Relaxed structures from a DFT study of interstitial H in amorphous In-Ga-Zn oxide (In:Ga:Zn = 5:1:3)

They can include metastable forms and reference structures, such as a clean host or a free molecule. Learned potentials proposed many of the starting structures, and made any amorphous part.

A periodic cell (Ga8HIn40O96Zn24, charge +1), relaxed in HSE06:
169
Lattice="12.9703 0 0 0 12.9703 0 0 0 12.9703" pbc="T T T"
Ga 4.851 8.279 0.046
O 11.715 9.595 0.043
In 3.714 5.012 0.114
O 7.702 0.983 0.26
O 3.386 2.866 0.286
O 10.873 3.457 0.252
O 3.519 9.48 0.331
O 12.734 12.173 0.503
In 6.252 2.82 0.765
O 5.471 12.013 0.754
In 9.235 2.243 0.857
O 9.141 11.253 0.902
Zn 0.939 0.618 0.965
O 5.691 4.865 0.983
O 0.957 7.79 0.97
O 9.711 8.032 1.241
In 7.4 12.248 1.448
O 0.803 2.568 1.527
In 11.008 12.18 1.542
In 7.24 6.209 1.56
O 5.744 7.787 1.62
O 12.287 5.659 1.724
Zn 12.175 3.678 1.798
O 9.228 5.469 1.856
In 12.747 9.39 1.861
O 10.445 1.07 2.003
O 3.116 4.998 2.199
Zn 3.026 9.39 2.204
O 2.484 0.387 2.298
O 5.125 1.877 2.313
In 2.884 2.681 2.328
O 7.841 2.977 2.315
In 9.198 9.688 2.347
O 1.434 10.441 2.33
In 4.397 12.55 2.395
In 1.225 6.36 2.575
In 10.623 6.842 2.808
O 11.082 10.547 2.849
O 7.328 10.458 2.895
O 2.88 7.598 3.117
In 4.659 6.104 3.2
Zn 5.793 9.243 3.216
O 7.84 0.192 3.267
O 4.256 10.559 3.33
O 12.411 7.887 3.357
O 11.173 3.367 3.504
In 9.141 4.206 3.557
O 6.76 5.771 3.569
In 1.382 11.965 3.626
O 12.508 12.862 3.57
Zn 11.289 1.459 3.759
In 6.751 1.876 3.788
O 9.186 8.217 3.799
O 0.906 4.877 4.024
O 5.173 12.967 4.291
O 2.822 2.727 4.403
O 5.22 7.858 4.519
O 10.27 5.717 4.611
Zn 12.062 4.716 4.654
In 7.764 11.722 4.691
O 8.3 3.026 4.97
O 0.204 10.274 4.994
In 11.566 11.642 5.022
Ga 2.263 4.344 5.125
Zn 6.896 6.971 5.148
Ga 12.73 8.499 5.118
O 3.732 5.5 5.154
In 3.131 7.713 5.18
O 2.545 12.459 5.268
In 3.937 1.308 5.42
Ga 9.465 8.909 5.446
O 9.626 10.786 5.449
In 4.529 11.251 5.436
O 10.779 0.742 5.527
O 5.801 2.302 5.642
O 6.47 10.453 5.645
O 1.077 7.366 5.661
H 2.123 10.103 5.776
O 3.021 9.773 5.985
O 11.086 8.251 6.058
Zn 9.326 1.907 6.234
O 8.134 0.056 6.344
Zn 7.027 3.829 6.262
O 8.014 8.139 6.353
O 12.219 5.2 6.525
O 6.549 5.64 6.655
In 10.555 6.354 6.823
O 1.742 4.266 6.941
O 12.619 12.123 6.949
O 5.054 12.607 7.039
In 1.542 12.849 7.106
O 3.296 7.236 7.216
Ga 6.99 9.53 7.186
In 6.58 1.039 7.262
O 3.002 1.347 7.256
In 4.554 5.653 7.33
Zn 11.578 0.929 7.382
Zn 9.201 11.841 7.407
O 7.898 2.616 7.56
In 1.26 6.383 7.618
O 10.708 2.714 7.744
In 12.594 3.655 7.856
O 4.608 3.739 8.034
O 9.232 5.367 8.003
O 5.395 9.407 8.004
O 0.402 1.684 8.093
In 3.163 9.184 8.087
O 8.466 10.245 8.106
Zn 2.777 3.071 8.179
O 1.15 8.422 8.276
O 2.663 11.536 8.395
In 7.39 6.138 8.596
O 10.517 12.63 8.561
Zn 12.175 11.457 8.703
In 4.086 0.125 8.845
O 11.013 7.508 8.876
In 9.101 3.392 9.092
O 12.828 5.331 9.096
O 5.377 6.685 9.111
O 5.916 1.169 9.275
In 9.622 9.007 9.318
O 2.508 5.486 9.385
O 7.823 7.906 9.544
In 5.436 3.207 9.835
O 7.249 4.354 9.796
Zn 5.469 8.636 9.778
O 11.507 10.024 9.791
O 3.036 1.802 9.854
In 12.893 8.458 9.865
Zn 11.084 5.948 9.967
O 3.551 9.268 10.096
O 0.514 12.151 10.096
Ga 10.301 0.43 10.247
In 0.786 1.322 10.217
O 8.837 1.522 10.23
Zn 3.998 6.206 10.381
In 2.388 10.99 10.48
O 11.717 1.469 10.604
O 10.222 4.38 10.623
Ga 1.144 5.226 10.597
O 0.51 3.413 10.876
O 4.016 12.251 10.985
In 7.16 0.766 11.145
O 0.599 6.995 11.132
O 4.864 4.633 11.256
O 0.999 9.751 11.343
O 7.171 11.71 11.32
Zn 11.564 3.167 11.397
Zn 7.63 8.07 11.493
O 9.27 9.163 11.465
O 10.429 12.1 11.515
Zn 6.772 4.923 11.687
O 5.956 9.058 11.727
In 12.334 11.158 11.687
O 5.604 2.019 11.788
In 3.654 1.264 11.855
Zn 8.875 11.054 11.89
O 10.962 6.645 12.025
Zn 5.425 11.074 11.959
O 1.633 1.036 12.147
O 3.772 6.986 12.22
Zn 2.062 8.34 12.358
O 1.631 5.077 12.498
O 7.799 6.421 12.459
O 8.019 3.657 12.635
In 9.598 5.115 12.649
Ga 10.478 8.337 12.598
Zn 1.367 3.126 12.686
Zn 12.902 6.398 12.92

A periodic cell (Ga8HIn40O96Zn24, charge +1), relaxed in r2SCAN:
169
Lattice="12.9703 0 0 0 12.9703 0 0 0 12.9703" pbc="T T T"
O 11.606 9.652 0.015
O 8.023 0.813 0.172
In 3.631 5.047 0.204
O 3.519 9.513 0.246
O 3.387 2.876 0.347
O 10.861 3.497 0.272
O 12.689 12.104 0.551
O 8.891 11.079 0.743
O 5.401 12.139 0.679
In 6.134 3.021 0.836
In 9.212 2.312 0.935
Zn 0.943 0.534 1.01
O 0.928 7.852 0.96
In 10.664 12.204 0.962
O 9.598 8.062 1.222
O 5.575 5.074 1.308
In 7.325 12.277 1.447
O 0.742 2.52 1.547
In 7.315 6.415 1.547
O 5.879 7.982 1.527
Zn 12.164 3.707 1.82
O 9.249 5.506 1.801
O 12.285 5.695 1.752
In 12.7 9.558 1.794
O 10.55 1.039 1.897
Zn 3.029 9.366 2.121
O 7.75 3 2.313
O 2.99 4.938 2.262
O 1.468 10.471 2.283
O 2.46 0.357 2.352
O 5.104 1.888 2.351
In 2.804 2.631 2.389
In 9.163 9.759 2.366
In 4.391 12.558 2.438
In 1.206 6.411 2.629
O 10.976 10.862 2.711
H 12.468 12.649 2.727
In 10.62 6.882 2.772
O 7.265 10.533 2.917
O 2.959 7.582 3.029
O 7.923 0.241 3.236
In 4.702 5.974 3.193
Zn 5.767 9.266 3.174
O 12.309 8.054 3.27
O 4.208 10.561 3.299
O 11.038 3.436 3.461
O 12.722 0.017 3.602
In 8.909 4.401 3.59
O 7.051 5.769 3.601
Zn 11.104 1.535 3.68
In 6.73 1.857 3.815
O 9.175 8.275 3.796
In 1.546 11.732 3.836
O 0.847 4.855 4.052
O 5.261 12.918 4.34
O 5.311 7.764 4.396
O 2.81 2.685 4.47
Zn 11.983 4.722 4.63
O 10.243 5.792 4.627
In 7.681 11.787 4.697
O 0.065 10.396 4.831
In 11.441 11.726 4.907
O 8.278 3.039 4.964
Ga 12.706 8.608 5.033
Ga 2.258 4.33 5.105
O 3.754 5.472 5.112
Zn 6.988 6.998 5.138
In 3.207 7.823 5.112
O 10.782 0.775 5.434
O 1.074 7.435 5.393
Ga 9.47 8.965 5.447
O 9.576 10.834 5.448
O 2.606 12.533 5.376
In 3.962 1.305 5.548
In 4.55 11.201 5.543
O 5.808 2.317 5.676
O 6.521 10.428 5.7
O 3.166 9.738 5.94
O 11.112 8.332 6.047
Zn 9.333 1.941 6.2
Zn 6.993 3.84 6.28
O 8.158 0.105 6.358
O 8.092 8.11 6.392
O 12.223 5.297 6.516
O 6.53 5.664 6.622
In 10.492 6.415 6.784
O 1.727 4.31 6.93
O 12.587 12.175 6.901
O 5.052 12.694 7.07
O 3.154 7.147 7.178
Ga 7.025 9.495 7.242
In 1.53 12.911 7.179
In 6.614 1.081 7.339
In 4.509 5.639 7.304
In 1.065 6.445 7.325
Zn 11.559 0.925 7.39
O 2.975 1.46 7.395
Zn 9.191 11.865 7.422
O 7.946 2.649 7.54
O 10.752 2.722 7.684
In 12.654 3.669 7.819
In 3.073 9.206 7.934
O 4.711 3.719 8.015
O 9.248 5.355 8.007
O 5.406 9.353 7.997
O 1.013 8.435 8.105
O 8.498 10.261 8.124
O 0.369 1.667 8.175
Zn 2.81 3.25 8.343
O 2.681 11.58 8.404
In 7.359 6.1 8.562
Zn 12.186 11.42 8.626
O 10.525 12.621 8.609
O 11.059 7.471 8.841
In 4.093 0.188 8.906
In 9.122 3.397 9.082
O 12.904 5.336 9.088
O 5.33 6.638 9.129
In 9.663 8.972 9.266
O 5.959 1.201 9.353
O 7.853 7.873 9.455
O 2.679 5.023 9.564
Zn 5.319 8.595 9.744
O 7.229 4.315 9.773
In 12.929 8.409 9.826
O 11.537 10.022 9.766
In 5.318 3.193 9.937
Zn 11.115 5.906 9.918
O 3.198 1.887 10.011
O 3.409 9.161 9.973
O 0.518 12.14 10.059
O 8.887 1.539 10.212
Ga 10.314 0.409 10.304
In 0.808 1.312 10.277
Zn 4.038 6.091 10.442
In 2.401 10.949 10.451
O 10.249 4.37 10.628
Ga 1.174 5.16 10.605
O 11.744 1.367 10.801
O 0.481 3.374 10.921
O 4.004 12.219 10.991
O 0.722 6.976 11.102
In 7.205 0.809 11.179
O 7.095 11.726 11.155
O 0.989 9.72 11.334
Zn 11.553 3.127 11.448
Zn 7.577 8.073 11.372
O 9.245 9.137 11.384
O 4.971 4.621 11.461
Zn 6.883 4.955 11.592
O 5.916 9.074 11.618
In 12.374 11.131 11.631
O 10.38 12.066 11.631
Zn 8.723 10.987 11.736
O 5.651 1.997 11.945
Zn 5.413 11.091 11.921
In 3.708 1.188 12.005
O 11.007 6.681 12.012
O 1.655 0.981 12.204
O 3.766 6.983 12.228
Zn 2.055 8.301 12.329
O 7.812 6.463 12.406
O 1.565 5.056 12.558
In 9.619 5.147 12.639
Ga 10.408 8.345 12.585
Zn 1.346 3.091 12.733
O 7.956 3.701 12.692
Zn 12.922 6.423 12.922
Ga 4.866 8.312 12.968

A periodic cell (Ga8HIn40O96Zn24, charge +1), relaxed in HSE06:
169
Lattice="12.9703 0 0 0 12.9703 0 0 0 12.9703" pbc="T T T"
O 7.985 0.818 0.183
In 3.633 5.05 0.197
O 10.824 3.489 0.282
O 3.517 9.49 0.259
O 3.387 2.885 0.352
O 12.7 12.121 0.459
O 8.902 11.1 0.738
O 5.435 12.09 0.732
In 6.125 3.011 0.839
In 9.184 2.303 0.936
In 10.695 12.211 0.905
Zn 0.921 0.537 1.007
O 0.942 7.832 0.961
O 9.678 8.069 1.209
O 5.557 5.058 1.314
O 0.739 2.524 1.549
In 7.282 6.375 1.549
O 5.896 7.974 1.509
In 7.349 12.273 1.474
Zn 12.142 3.703 1.823
O 9.233 5.518 1.809
O 12.287 5.689 1.754
In 12.701 9.521 1.768
O 10.479 1 1.888
Zn 3.027 9.373 2.134
O 2.985 4.949 2.247
O 5.094 1.9 2.342
O 7.742 2.996 2.318
In 9.225 9.762 2.33
O 1.443 10.443 2.33
O 2.44 0.346 2.352
In 2.799 2.634 2.376
In 4.364 12.544 2.426
In 1.209 6.409 2.623
O 11.057 10.821 2.555
In 10.631 6.877 2.766
O 7.343 10.517 2.936
H 12.195 12.269 2.911
O 2.948 7.578 3.042
Zn 5.801 9.27 3.146
In 4.678 5.975 3.194
O 7.857 0.237 3.274
O 12.331 8.036 3.27
O 4.241 10.551 3.289
O 11.042 3.397 3.47
In 8.91 4.397 3.584
O 7.041 5.756 3.594
O 12.597 12.857 3.58
Zn 11.109 1.482 3.653
In 6.7 1.871 3.808
O 9.239 8.293 3.764
In 1.489 11.756 3.827
O 0.85 4.885 4.057
O 5.156 12.948 4.326
O 2.797 2.699 4.447
O 5.306 7.761 4.372
Zn 11.984 4.707 4.622
O 10.247 5.777 4.609
In 7.759 11.763 4.708
O 0.036 10.4 4.889
O 8.268 3.046 4.954
Ga 12.702 8.603 5.025
Ga 2.261 4.345 5.094
O 3.765 5.464 5.101
Zn 6.971 6.987 5.128
In 3.214 7.849 5.102
In 11.495 11.769 5.16
O 1.091 7.466 5.414
Ga 9.497 8.957 5.422
O 9.624 10.827 5.421
O 2.534 12.553 5.37
O 10.808 0.816 5.483
In 3.932 1.318 5.527
In 4.553 11.231 5.52
O 5.795 2.313 5.665
O 6.525 10.488 5.705
O 11.114 8.3 6.045
O 3.213 9.75 5.957
Zn 9.329 1.958 6.196
Zn 6.992 3.838 6.277
O 8.085 8.139 6.337
O 8.162 0.09 6.381
O 12.227 5.294 6.512
O 6.536 5.669 6.625
In 10.502 6.395 6.782
O 1.724 4.331 6.916
O 12.606 12.219 6.98
O 3.18 7.148 7.145
O 5.037 12.715 7.061
Ga 7.038 9.502 7.204
In 1.549 12.949 7.199
In 6.601 1.088 7.311
In 4.528 5.654 7.289
In 1.084 6.447 7.307
O 2.978 1.492 7.377
Zn 11.554 0.979 7.464
O 7.948 2.639 7.536
Zn 9.13 11.895 7.525
O 10.758 2.764 7.725
In 12.657 3.696 7.83
In 3.116 9.177 7.926
O 4.715 3.753 8.013
O 9.225 5.358 7.972
O 5.442 9.328 7.978
O 1.063 8.4 8.128
O 8.52 10.228 8.114
O 0.381 1.705 8.209
Zn 2.816 3.281 8.334
O 2.686 11.651 8.422
In 7.355 6.098 8.564
O 10.516 12.644 8.638
Zn 12.179 11.451 8.688
O 11.059 7.463 8.844
In 4.104 0.226 8.9
In 9.107 3.408 9.079
O 12.904 5.343 9.086
O 5.336 6.641 9.123
O 5.972 1.212 9.334
In 9.667 8.944 9.272
O 7.872 7.844 9.473
O 2.665 5.036 9.558
Zn 5.358 8.607 9.737
O 7.223 4.317 9.763
In 12.945 8.404 9.812
O 11.548 9.998 9.757
In 5.316 3.193 9.919
O 3.458 9.214 9.94
O 3.262 1.932 9.993
Zn 11.133 5.913 9.954
O 0.517 12.161 10.077
O 8.869 1.545 10.226
Ga 10.29 0.418 10.337
In 0.752 1.324 10.305
Zn 4.046 6.075 10.432
In 2.427 10.972 10.427
O 10.213 4.381 10.628
Ga 1.171 5.165 10.601
O 11.709 1.386 10.818
O 0.452 3.389 10.93
O 3.999 12.251 11.006
O 0.694 6.973 11.099
O 7.1 11.741 11.14
In 7.191 0.814 11.185
O 1.034 9.722 11.279
Zn 11.52 3.153 11.447
Zn 7.589 8.063 11.391
O 9.255 9.13 11.382
O 4.967 4.604 11.451
Zn 6.878 4.938 11.589
O 5.927 9.076 11.623
In 12.399 11.098 11.612
O 10.387 12.045 11.615
Zn 8.716 10.981 11.741
Zn 5.424 11.118 11.928
In 3.695 1.235 11.972
O 5.646 1.992 11.951
O 10.995 6.646 12.009
O 1.654 1.031 12.188
O 3.783 6.976 12.22
Zn 2.058 8.308 12.333
O 7.803 6.447 12.423
O 1.581 5.06 12.54
Ga 10.438 8.329 12.557
Zn 1.345 3.105 12.736
O 7.938 3.703 12.713
In 9.599 5.143 12.656
Zn 12.927 6.415 12.922
O 11.697 9.578 12.907
Ga 4.871 8.31 12.961

A periodic cell (Ga8HIn40O96Zn24, charge +1), relaxed in r2SCAN:
169
Lattice="12.9703 0 0 0 12.9703 0 0 0 12.9703" pbc="T T T"
Ga 4.881 8.368 0.072
O 7.813 0.902 0.206
In 3.655 5.062 0.187
O 3.385 2.896 0.33
O 10.806 3.49 0.293
O 3.498 9.524 0.343
O 12.764 12.107 0.543
O 5.414 12.116 0.68
In 6.113 2.932 0.822
O 8.937 11.153 0.776
Zn 0.789 0.695 0.923
In 9.149 2.307 0.94
In 10.743 12.269 0.897
O 0.98 7.762 0.99
O 9.723 8.065 1.211
O 5.548 5 1.302
O 0.71 2.586 1.54
In 7.325 12.295 1.491
In 7.249 6.299 1.577
O 5.885 7.93 1.592
In 12.795 9.397 1.734
O 9.21 5.494 1.84
O 12.246 5.684 1.758
O 10.455 1.022 1.905
Zn 12.083 3.694 1.86
O 2.424 0.407 2.219
Zn 3.044 9.37 2.222
O 5.051 1.87 2.333
O 7.706 2.986 2.349
O 2.982 4.949 2.26
In 9.128 9.714 2.304
In 2.813 2.684 2.368
In 4.352 12.541 2.397
O 1.421 10.351 2.513
O 11.095 10.69 2.467
In 1.221 6.344 2.633
In 10.625 6.853 2.803
O 7.308 10.533 2.917
H 11.523 11.394 3.039
O 2.937 7.566 3.094
In 4.681 5.965 3.24
Zn 5.844 9.217 3.194
O 7.891 0.249 3.292
O 12.354 8.021 3.348
O 4.324 10.521 3.272
O 11.024 3.326 3.517
In 1.295 12.092 3.503
In 8.894 4.335 3.623
O 6.967 5.725 3.646
Zn 11.152 1.388 3.72
O 12.302 12.675 3.677
In 6.647 1.84 3.848
O 9.192 8.263 3.76
O 0.8 4.839 4.05
O 5.178 12.963 4.285
O 2.734 2.67 4.451
O 5.293 7.783 4.465
O 10.196 5.75 4.627
Zn 11.946 4.641 4.68
In 7.819 11.77 4.731
O 8.242 2.991 5.013
Ga 2.211 4.335 5.117
O 3.732 5.445 5.121
Ga 12.723 8.506 5.128
O 2.556 12.324 5.126
Zn 6.94 6.953 5.195
In 3.176 7.823 5.155
O 0.12 10.32 5.265
O 9.686 10.802 5.272
Ga 9.496 8.949 5.409
In 4.607 11.164 5.39
In 11.538 11.812 5.444
In 3.8 1.192 5.518
O 1.1 7.383 5.588
O 6.576 10.403 5.637
O 10.851 0.877 5.668
O 5.695 2.286 5.696
O 11.089 8.285 6.065
O 3.17 9.769 6.077
Zn 9.342 1.98 6.324
Zn 6.943 3.786 6.29
O 8.15 0.067 6.432
O 8.115 8.105 6.382
O 12.146 5.276 6.512
In 1.59 11.2 6.633
O 6.514 5.611 6.67
In 10.452 6.405 6.799
O 1.727 4.379 6.933
O 5.03 12.552 7.014
O 12.778 12.229 7.116
O 3.32 7.196 7.163
Ga 7.095 9.532 7.194
In 6.507 1.036 7.308
O 2.853 1.185 7.307
In 4.481 5.551 7.334
Zn 11.816 1.086 7.487
O 7.856 2.607 7.589
In 1.276 6.46 7.586
Zn 9.146 12.06 7.699
O 10.662 2.746 7.829
Zn 2.553 2.915 8.017
O 4.428 3.655 8.038
In 12.479 3.845 7.954
O 9.239 5.411 8.111
In 3.392 9.073 8.118
O 5.553 9.398 8.082
O 8.587 10.303 8.055
O 1.19 8.545 8.217
O 0.422 2.043 8.277
O 2.738 11.242 8.415
In 7.337 6.126 8.612
O 10.62 12.74 8.685
In 3.913 0.107 8.763
Zn 12.267 11.56 8.818
O 11.023 7.555 8.88
In 9.025 3.392 9.138
O 12.801 5.52 9.142
O 5.351 6.668 9.118
O 5.828 1.152 9.308
In 9.651 9.037 9.306
O 2.493 5.649 9.431
O 7.806 7.936 9.543
O 7.128 4.295 9.765
In 12.919 8.441 9.826
Zn 5.621 8.608 9.835
O 11.56 10.081 9.818
In 5.161 3.16 9.889
O 3.098 1.85 9.953
Zn 10.98 5.973 9.952
In 0.839 1.388 10.236
O 3.654 9.074 10.174
O 0.642 12.184 10.159
O 8.858 1.532 10.279
Ga 10.35 0.497 10.387
Zn 3.989 6.31 10.44
In 2.501 10.846 10.504
Ga 1.132 5.301 10.618
O 10.184 4.378 10.656
O 11.792 1.417 10.904
O 0.465 3.515 10.908
O 4.009 12.223 10.973
In 7.112 0.817 11.131
O 7.138 11.735 11.112
O 0.621 7.062 11.204
O 4.83 4.677 11.347
O 9.277 9.18 11.429
O 1.058 9.699 11.357
Zn 11.563 3.212 11.458
Zn 7.656 8.074 11.514
Zn 6.761 4.921 11.587
In 12.471 11.139 11.652
O 10.425 12.098 11.663
O 6.026 9.13 11.776
Zn 8.75 11.037 11.771
In 3.65 1.192 11.948
O 5.573 2.034 11.871
Zn 5.455 11.119 11.906
O 10.947 6.643 12.003
O 1.607 1.12 12.193
O 3.805 7.027 12.307
O 7.746 6.413 12.434
Zn 2.088 8.261 12.354
O 1.599 5.125 12.553
Ga 10.485 8.342 12.557
Zn 1.348 3.175 12.708
O 7.886 3.705 12.699
In 9.553 5.134 12.66
Zn 12.878 6.39 12.95
O 11.736 9.592 12.92

A periodic cell (Ga8HIn40O96Zn24, charge +1), relaxed in HSE06:
169
Lattice="12.9703 0 0 0 12.9703 0 0 0 12.9703" pbc="T T T"
Ga 4.878 8.354 0.07
O 7.773 0.914 0.227
In 3.675 5.056 0.168
O 3.388 2.9 0.324
O 10.785 3.48 0.29
O 3.492 9.49 0.366
O 12.762 12.137 0.518
O 5.444 12.067 0.724
In 6.13 2.905 0.812
O 8.948 11.16 0.798
Zn 0.828 0.702 0.894
In 9.145 2.291 0.929
In 10.759 12.258 0.896
O 0.976 7.755 1
O 5.559 4.957 1.249
O 9.771 8.083 1.227
O 0.729 2.597 1.53
In 7.342 12.289 1.511
In 7.217 6.259 1.57
O 5.86 7.895 1.598
Zn 12.083 3.686 1.835
O 9.189 5.503 1.843
O 12.25 5.679 1.766
In 12.79 9.368 1.764
O 10.407 0.986 1.907
O 2.431 0.406 2.217
O 3.015 4.978 2.245
Zn 3.025 9.38 2.242
O 5.064 1.87 2.32
O 7.72 2.97 2.349
In 9.149 9.711 2.314
In 2.824 2.703 2.351
In 4.353 12.545 2.388
O 1.395 10.364 2.517
O 11.109 10.688 2.461
In 1.234 6.332 2.616
In 10.625 6.847 2.798
O 7.34 10.515 2.935
H 11.537 11.38 3.037
O 2.9 7.578 3.132
In 4.668 5.997 3.249
Zn 5.836 9.224 3.182
O 7.834 0.23 3.325
O 4.321 10.534 3.277
O 12.353 8.004 3.372
O 11.023 3.297 3.485
In 1.299 12.107 3.491
In 8.913 4.304 3.596
O 6.902 5.725 3.625
Zn 11.136 1.359 3.714
O 12.307 12.652 3.69
In 6.637 1.848 3.842
O 9.225 8.264 3.76
O 0.822 4.855 4.041
O 5.107 0.015 4.281
O 2.75 2.703 4.424
O 5.266 7.8 4.468
Zn 11.962 4.594 4.634
O 10.185 5.721 4.587
In 7.844 11.752 4.751
O 8.246 2.999 5.006
Ga 2.218 4.357 5.122
O 3.735 5.464 5.129
O 2.512 12.329 5.136
Zn 6.911 6.955 5.182
In 3.156 7.832 5.177
Ga 12.71 8.466 5.159
O 0.088 10.277 5.311
O 9.7 10.784 5.282
Ga 9.499 8.932 5.417
In 4.591 11.188 5.385
In 11.544 11.799 5.449
In 3.78 1.213 5.489
O 10.839 0.855 5.665
O 5.7 2.278 5.684
O 1.095 7.372 5.656
O 6.557 10.446 5.652
O 11.066 8.216 6.077
O 3.17 9.783 6.083
Zn 9.333 1.976 6.33
Zn 6.947 3.78 6.288
O 8.082 8.127 6.351
O 8.142 0.05 6.453
O 12.089 5.167 6.469
In 1.57 11.184 6.623
O 6.537 5.615 6.673
In 10.438 6.322 6.728
O 1.732 4.4 6.933
O 5.016 12.562 7.014
O 12.764 12.207 7.119
O 3.351 7.22 7.177
Ga 7.092 9.545 7.185
In 6.496 1.031 7.291
O 2.88 1.248 7.28
In 4.518 5.586 7.315
Zn 11.797 1.076 7.486
O 7.844 2.598 7.595
In 1.331 6.468 7.641
Zn 9.129 12.046 7.732
O 10.649 2.741 7.843
In 12.479 3.829 7.948
Zn 2.589 2.962 8.026
O 4.453 3.712 8.047
O 9.241 5.424 8.095
In 3.41 9.105 8.119
O 5.565 9.399 8.084
O 8.594 10.277 8.065
O 0.399 2.033 8.277
O 1.225 8.544 8.257
O 2.716 11.279 8.401
In 7.352 6.134 8.615
In 3.89 0.138 8.731
O 10.607 12.743 8.7
Zn 12.262 11.58 8.84
O 11.05 7.581 8.938
In 9.027 3.388 9.134
O 12.809 5.51 9.105
O 5.372 6.673 9.118
O 5.82 1.164 9.292
In 9.658 9.025 9.323
O 2.483 5.653 9.439
O 7.828 7.92 9.561
O 7.152 4.309 9.763
In 12.92 8.459 9.828
Zn 5.625 8.617 9.838
O 11.568 10.093 9.839
O 3.077 1.855 9.916
In 5.22 3.173 9.858
Zn 10.997 5.976 9.954
In 0.818 1.4 10.229
O 3.676 9.139 10.16
O 0.635 12.198 10.179
O 8.85 1.532 10.295
Ga 10.345 0.498 10.399
Zn 4.008 6.279 10.425
In 2.498 10.875 10.483
O 10.17 4.392 10.649
Ga 1.12 5.311 10.618
O 11.781 1.43 10.894
O 0.447 3.535 10.911
O 3.993 12.246 10.982
In 7.109 0.815 11.134
O 7.143 11.746 11.128
O 0.596 7.06 11.194
O 4.84 4.654 11.323
O 1.078 9.711 11.342
Zn 11.542 3.221 11.445
O 9.287 9.18 11.445
Zn 7.663 8.071 11.526
Zn 6.767 4.91 11.599
In 12.482 11.128 11.661
O 10.427 12.105 11.676
O 6.027 9.122 11.788
Zn 8.756 11.039 11.792
In 3.644 1.235 11.892
O 5.575 2.031 11.856
Zn 5.451 11.132 11.91
O 10.94 6.634 12.032
O 1.616 1.155 12.164
O 3.818 7.015 12.287
O 7.749 6.407 12.447
Zn 2.088 8.27 12.361
O 1.621 5.135 12.54
Ga 10.503 8.345 12.562
Zn 1.357 3.191 12.698
O 7.897 3.696 12.704
In 9.547 5.133 12.667
O 11.77 9.58 12.929
Zn 12.877 6.394 12.951
